Relaxed structures: Pm-3m KMgF3(110) on P63/m Si3N4(10-10)

2 cells of KMgF3(110) on 2 of Si3N4(10-10), with [1-10] along [0001]; the film is strained by +3.9% and −3.8% in the plane and +0.0% along its normal. The learned potential PET-MAD placed the film on the substrate, for up to three pairs of terminations. DFT then relaxed up to 6 Å on each side of the interface, with the rest of the substrate held and the rest of the film rigid, and the same atoms of each slab alone.

The interface (42 F, 14 K, 14 Mg, 48 N and 36 Si atoms), relaxed in r2SCAN+rVV10:
154
Lattice="5.8054 0 0 0 7.5971 0 0 0 53.76" pbc="T T F"
N 2.179 3.792 7.234
N 5.082 3.792 7.234
N 2.175 6.566 7.352
N 5.078 6.566 7.352
Si 0.724 7.366 7.413
Si 3.627 7.366 7.413
N 0.725 1.39 7.535
N 3.628 1.39 7.535
Si 2.177 2.332 7.94
Si 5.08 2.332 7.94
Si 2.178 5.009 8.307
Si 5.08 5.009 8.307
N 0.726 5.274 9.263
N 3.629 5.274 9.263
N 2.177 2.349 9.697
N 5.08 2.349 9.697
Si 0.726 2.409 10.639
Si 3.629 2.409 10.639
Si 0.724 5.399 10.999
Si 3.627 5.399 10.999
N 2.175 6.233 11.442
N 5.078 6.233 11.442
N 0.725 1.015 11.658
N 3.628 1.015 11.658
N 0.725 3.803 11.663
N 3.628 3.803 11.663
Si 2.177 0.215 12.15
Si 5.08 0.215 12.15
Si 0.726 3.583 13.386
Si 3.628 3.583 13.386
N 2.177 0 13.865
N 5.08 0 13.865
N 2.177 2.776 13.885
N 5.08 2.776 13.885
N 0.726 5.169 14.086
N 3.628 5.169 14.086
Si 2.177 6.005 14.535
Si 5.08 6.005 14.535
Si 2.177 1.377 14.908
Si 5.08 1.377 14.908
N 0.726 1.406 15.857
N 3.628 1.406 15.857
N 2.177 6.191 16.259
N 5.08 6.191 16.259
Si 0.726 6.22 17.207
Si 3.628 6.22 17.207
Si 0.726 1.592 17.58
Si 3.628 1.592 17.58
N 2.177 2.428 18.029
N 5.08 2.428 18.029
N 0.726 4.821 18.23
N 3.628 4.821 18.23
N 0.726 0 18.251
N 3.628 0 18.251
Si 2.177 4.014 18.729
Si 5.08 4.014 18.729
Si 0.726 7.382 19.965
Si 3.628 7.382 19.965
N 2.176 3.795 20.433
N 2.174 6.574 20.421
N 5.082 6.577 20.43
N 5.08 3.769 20.486
N 0.733 1.355 20.702
N 3.623 1.353 20.717
Si 2.174 2.223 21.147
Si 5.085 2.164 21.16
Si 2.174 5.19 21.456
Si 5.081 5.201 21.472
N 0.731 5.255 22.395
N 3.62 5.293 22.37
N 2.164 2.489 22.852
N 5.097 2.117 22.981
Si 0.796 2.694 23.924
Si 3.569 2.674 23.859
Si 0.73 5.466 24.145
Si 3.623 5.481 24.113
Si 5.094 0.564 24.288
N 5.082 6.474 24.383
N 2.177 6.391 24.548
N 3.673 3.994 24.782
N 0.754 1.194 24.895
N 3.615 1.198 24.85
N 0.675 3.999 24.893
Si 2.193 0.336 25.207
F 2.289 0.277 26.883
K 4.705 3.028 26.956
F 2.961 4.666 27.507
F 1.239 2.517 28.302
F 1.069 6.356 28.549
K 4.27 6.39 28.539
Mg 1.523 4.427 28.639
Mg 1.384 0.658 28.67
F 5.673 4.371 29.799
F 2.835 0.612 29.893
F 5.699 0.719 29.89
F 2.7 4.479 30.151
Mg 4.284 0.667 31.318
Mg 4.29 4.426 31.308
F 4.343 6.35 31.285
F 4.255 2.544 31.443
K 1.361 2.558 31.383
K 1.346 6.34 31.398
F 2.82 0.618 32.721
F 5.744 0.642 32.733
F 5.769 4.453 32.71
F 2.873 4.477 32.8
Mg 1.387 0.649 34.152
F 1.387 2.548 34.152
K 4.29 2.548 34.152
Mg 1.387 4.447 34.152
F 1.387 6.347 34.152
K 4.29 6.347 34.152
F 2.838 0.649 35.549
F 5.741 0.649 35.549
F 2.838 4.447 35.549
F 5.741 4.447 35.549
Mg 4.29 0.649 36.946
K 1.387 2.548 36.946
F 4.29 2.548 36.946
Mg 4.29 4.447 36.946
K 1.387 6.347 36.946
F 4.29 6.347 36.946
F 2.838 0.649 38.343
F 5.741 0.649 38.343
F 2.838 4.447 38.343
F 5.741 4.447 38.343
Mg 1.387 0.649 39.739
F 1.387 2.548 39.739
K 4.29 2.548 39.739
Mg 1.387 4.447 39.739
F 1.387 6.347 39.739
K 4.29 6.347 39.739
F 2.838 0.649 41.136
F 5.741 0.649 41.136
F 2.838 4.447 41.136
F 5.741 4.447 41.136
K 1.341 2.547 42.526
K 1.341 6.345 42.526
Mg 4.285 0.649 42.553
F 4.301 2.548 42.551
Mg 4.285 4.448 42.553
F 4.301 6.347 42.551
F 2.755 0.649 43.84
F 2.755 4.447 43.84
F 5.676 0.65 44.042
F 5.676 4.449 44.042
Mg 1.471 0.65 45.292
Mg 1.471 4.449 45.292
F 1.077 2.549 45.481
K 4.2 2.552 45.519
F 1.077 6.348 45.481
K 4.2 6.35 45.519
F 2.881 0.652 46.529
F 2.881 4.45 46.529

The strained slab of Pm-3m KMgF3(110) alone (42 F, 14 K and 14 Mg atoms), relaxed in r2SCAN+rVV10:
70
Lattice="5.8054 0 0 0 7.5971 0 0 0 33.6" pbc="T T F"
F 2.88 0.647 7.221
F 2.88 4.448 7.222
K 4.205 2.547 8.196
K 4.204 6.346 8.206
F 1.104 2.547 8.283
F 1.105 6.345 8.289
Mg 1.476 0.648 8.454
Mg 1.476 4.446 8.454
F 5.664 0.649 9.681
F 5.663 4.444 9.681
F 2.745 0.649 9.916
F 2.744 4.443 9.916
Mg 4.282 0.647 11.181
K 1.341 2.546 11.22
F 4.301 2.546 11.191
Mg 4.281 4.445 11.181
K 1.342 6.344 11.218
F 4.299 6.345 11.185
F 2.854 0.646 12.627
F 5.753 0.645 12.576
F 2.854 4.445 12.627
F 5.753 4.446 12.576
Mg 1.386 0.646 14.006
F 1.386 2.545 14.006
K 4.289 2.545 14.006
Mg 1.386 4.444 14.006
F 1.386 6.343 14.006
K 4.289 6.343 14.006
F 2.837 0.646 15.403
F 5.74 0.646 15.403
F 2.837 4.444 15.403
F 5.74 4.444 15.403
Mg 4.289 0.646 16.8
K 1.386 2.545 16.8
F 4.289 2.545 16.8
Mg 4.289 4.444 16.8
K 1.386 6.343 16.8
F 4.289 6.343 16.8
F 2.837 0.646 18.197
F 5.74 0.646 18.197
F 2.837 4.444 18.197
F 5.74 4.444 18.197
Mg 1.386 0.646 19.593
F 1.386 2.545 19.593
K 4.289 2.545 19.593
Mg 1.386 4.444 19.593
F 1.386 6.343 19.593
K 4.289 6.343 19.593
F 2.837 0.646 20.99
F 5.74 0.646 20.99
F 2.837 4.444 20.99
F 5.74 4.444 20.99
Mg 4.284 0.646 22.407
K 1.34 2.544 22.38
F 4.301 2.545 22.405
Mg 4.284 4.445 22.407
K 1.34 6.342 22.38
F 4.301 6.344 22.405
F 2.754 0.646 23.694
F 2.754 4.444 23.694
F 5.675 0.647 23.896
F 5.675 4.445 23.896
Mg 1.471 0.647 25.146
Mg 1.471 4.446 25.146
F 1.076 2.546 25.335
F 1.076 6.345 25.335
K 4.199 2.549 25.373
K 4.199 6.347 25.373
F 2.88 0.649 26.384
F 2.88 4.447 26.384
